Relaxed point defects in HfGeO4 (I41/a)

Each is one defect in a periodic cell, named by the atoms that it adds and removes. Nearby atoms may have rearranged, and its site needn't be the most stable one. Unless it was free, the lattice is the bulk crystal's, which may come from another functional.

Mn in place of one Ge atom (Ge15Hf16MnO64, charge +2, atomic moments summing to 1 μB), loosely relaxed in r2SCAN:
96
Lattice="-9.7084 0 0 0 -9.7084 0 -4.8542 -4.8542 10.5205" pbc="T T T"
O -5.957 -6.916 0.449
O -1.104 -6.921 0.439
O -8.573 -5.203 0.428
O -3.709 -5.214 0.45
O -1.144 -2.087 0.428
O -8.611 -0.371 0.437
O -3.757 -0.373 0.45
O -6.006 -2.074 0.451
Hf -9.711 -8.5 1.306
Hf -4.857 -8.499 1.305
Ge -7.276 -6.065 1.302
Ge -2.408 -6.078 1.317
Hf -9.711 -3.645 1.313
Hf -4.858 -3.644 1.311
Ge -7.307 -1.21 1.32
Ge -2.438 -1.223 1.305
O -6.431 -9.613 2.171
O -1.575 -9.64 2.192
O -8.138 -7.359 2.186
O -3.281 -7.383 2.174
O -6.431 -4.756 2.177
O -1.557 -4.783 2.207
O -8.155 -2.509 2.205
O -3.281 -2.537 2.174
O -8.838 -9.607 3.072
O -4.02 -9.619 3.07
O -10.579 -7.396 3.076
O -5.693 -7.379 3.069
O -8.852 -4.76 3.081
O -4.006 -4.755 3.077
O -10.572 -2.523 3.081
O -5.707 -2.534 3.077
Ge -9.688 -10.934 3.913
Ge -4.865 -10.936 3.938
Hf -7.25 -8.481 3.887
Hf -2.464 -8.513 3.89
Ge -9.731 -6.063 3.911
Ge -4.849 -6.062 3.935
Hf -7.279 -3.643 3.942
Hf -2.434 -3.647 3.942
O -8.385 -11.751 4.832
O -3.508 -11.726 4.803
O -6.162 -10.069 4.818
O -8.496 -6.986 4.845
O -3.556 -6.929 4.82
O -6.201 -5.269 4.806
O -11.035 -5.25 4.831
O -10.909 -9.999 4.858
O -8.406 -9.348 5.718
O -3.492 -9.306 5.706
O -11.022 -7.657 5.723
O -6.225 -7.697 5.707
O -8.401 -4.493 5.706
O -3.573 -4.481 5.702
O -11.02 -2.796 5.704
O -6.136 -2.808 5.701
Mn -9.717 -8.511 6.385
Hf -7.278 -6.067 6.548
Hf -7.226 -10.98 6.611
Hf -12.149 -10.938 6.551
Ge -4.857 -8.5 6.555
Hf -12.196 -6.02 6.61
Ge -9.711 -3.645 6.575
Ge -4.858 -3.648 6.624
O -8.87 -12.026 7.442
O -3.98 -12.033 7.442
O -5.659 -9.831 7.435
O -10.472 -9.659 7.371
O -8.96 -7.357 7.361
O -4.055 -7.171 7.435
O -10.553 -4.973 7.44
O -5.737 -4.969 7.44
O -6.401 -12.1 8.313
O -11.257 -12 8.322
O -12.921 -9.8 8.313
O -6.505 -7.201 8.311
O -8.168 -5.002 8.323
O -13.025 -4.9 8.311
O -8.073 -9.873 8.362
O -11.352 -7.124 8.365
Ge -7.286 -13.398 9.184
Ge -12.14 -13.311 9.182
Hf -9.65 -10.945 9.248
Hf -4.834 -10.912 9.211
Ge -12.132 -8.48 9.234
Ge -7.294 -8.518 9.234
Hf -9.775 -6.053 9.248
Hf -4.884 -6.087 9.21
O -10.798 -9.35 10.043
O -8.629 -7.649 10.04
O -10.849 -14.183 10.063
O -5.988 -14.223 10.076
O -13.435 -12.484 10.076
O -8.573 -12.522 10.065
O -5.959 -9.349 10.077
O -13.469 -7.651 10.075
